Relaxed surfaces of Bi4Sb2S9 (C2/c)

Miller indices refer to the conventional cell with roughly a = 11.9 Å, b = 7.6 Å, c = 19.1 Å, beta = 90.4°. A slab's termination, or an adsorbate's site, needn't be the most stable one. Unless it was free, the lattice is the bulk crystal's, which may come from another functional.

A (11-2) slab (16 Bi, 36 S and 8 Sb atoms), relaxed in r2SCAN:
60
Lattice="6.9693 0 0 -1.3858 23.394 0 0 0 22.7985" pbc="T T F"
S 1.111 0.494 7.223
S 0.582 8.194 7.204
S 0.144 16.018 7.272
S 5.951 4.828 7.428
S 5.519 12.583 7.384
S 5.154 20.438 7.404
Sb 5.307 7.272 7.699
Bi 4.695 15.056 7.713
Bi 4.34 22.895 7.69
Bi 1.631 3.504 7.814
Bi 1.257 11.42 7.761
Sb 0.93 19.138 7.883
S 3.856 2.147 8.528
S 3.36 9.853 8.475
S 2.923 17.71 8.555
S 2.386 13.431 8.947
S 2.795 5.566 8.959
S 1.887 21.145 8.982
Sb 4.824 4.198 9.576
Bi 1.209 8.215 9.722
Bi 4.479 11.876 9.659
Sb 0.635 15.981 9.674
Bi 4.105 19.803 9.671
Bi 1.672 0.364 9.785
S 0.553 2.747 10.008
S 0.22 10.665 9.972
S -0.241 18.378 9.952
S 5.681 7.257 10.112
S 5.293 15.02 10.196
S 4.813 22.756 10.203
S 3.317 4.328 12.595
S 2.837 12.064 12.602
S 2.449 19.828 12.687
S 1.994 0.943 12.79
S 1.402 8.706 12.847
S 0.941 16.419 12.826
Bi 0.875 3.327 13.014
Bi 4.025 7.282 13.128
Sb 0.526 11.103 13.124
Bi 3.652 15.209 13.14
Bi -0.048 18.87 13.076
Sb 3.306 22.887 13.223
S 6.243 5.94 13.816
S 5.335 21.519 13.839
S 5.744 13.654 13.851
S 5.207 9.375 14.244
S 5.66 1.544 14.271
S 4.77 17.231 14.324
Sb 0.231 7.947 14.915
Bi 0.915 0.187 14.984
Bi -0.096 15.665 15.038
Bi 3.79 4.19 15.109
Bi 3.435 12.029 15.085
Sb 2.824 19.812 15.1
S 2.976 6.646 15.395
S 2.611 14.502 15.414
S 2.179 22.256 15.37
S 1.017 11.067 15.527
S 1.436 3.197 15.576
S 0.579 18.891 15.595

A (11-2) slab with CO added as an adsorbate (16 Bi, 1 C, 1 O, 36 S and 8 Sb atoms), relaxed in r2SCAN with the first 30 atoms held:
62
Lattice="6.9693 0 0 -1.3858 23.394 0 0 0 22.7985" pbc="T T F"
S 1.111 0.494 5.973
S 0.582 8.194 5.954
S 0.144 16.018 6.022
S 5.519 12.583 6.134
S 5.951 4.828 6.178
S 5.154 20.438 6.154
Sb 5.307 7.272 6.449
Bi 4.34 22.895 6.44
Bi 1.257 11.42 6.511
Bi 4.695 15.056 6.463
Bi 1.631 3.504 6.564
Sb 0.93 19.138 6.633
S 3.36 9.853 7.225
S 3.856 2.147 7.278
S 2.923 17.71 7.305
S 2.795 5.566 7.709
S 2.386 13.431 7.697
S 1.887 21.145 7.732
Sb 4.824 4.198 8.326
Bi 4.479 11.876 8.409
Sb 0.635 15.981 8.424
Bi 4.105 19.803 8.421
Bi 1.672 0.364 8.535
Bi 1.209 8.215 8.472
S 0.22 10.665 8.722
S -0.241 18.378 8.702
S 0.553 2.747 8.758
S 5.681 7.257 8.862
S 5.293 15.02 8.946
S 4.813 22.756 8.953
S 3.309 4.311 11.35
S 2.825 12.071 11.348
S 2.448 19.82 11.438
S 1.995 0.928 11.54
S 1.404 8.7 11.596
S 0.963 16.402 11.578
Bi 0.867 3.31 11.767
Bi -0.042 18.85 11.828
Bi 4.011 7.258 11.879
Sb 0.527 11.101 11.876
Bi 3.67 15.179 11.918
Sb 3.301 22.869 11.976
S 6.241 5.926 12.553
S 5.336 21.5 12.578
S 5.764 13.635 12.653
S 5.659 1.524 13.026
S 5.197 9.356 12.984
S 4.785 17.216 13.087
Bi 0.915 0.165 13.731
Sb 0.22 7.935 13.657
Bi 3.443 11.995 13.837
Bi -0.064 15.672 13.801
Sb 2.834 19.8 13.849
Bi 3.784 4.171 13.863
S 2.183 22.239 14.127
S 2.972 6.626 14.151
S 2.629 14.477 14.193
S 1.431 3.178 14.329
S 1.012 11.053 14.282
S 0.589 18.875 14.347
C 5.459 12.953 16.414
O -0.741 13.687 16.786
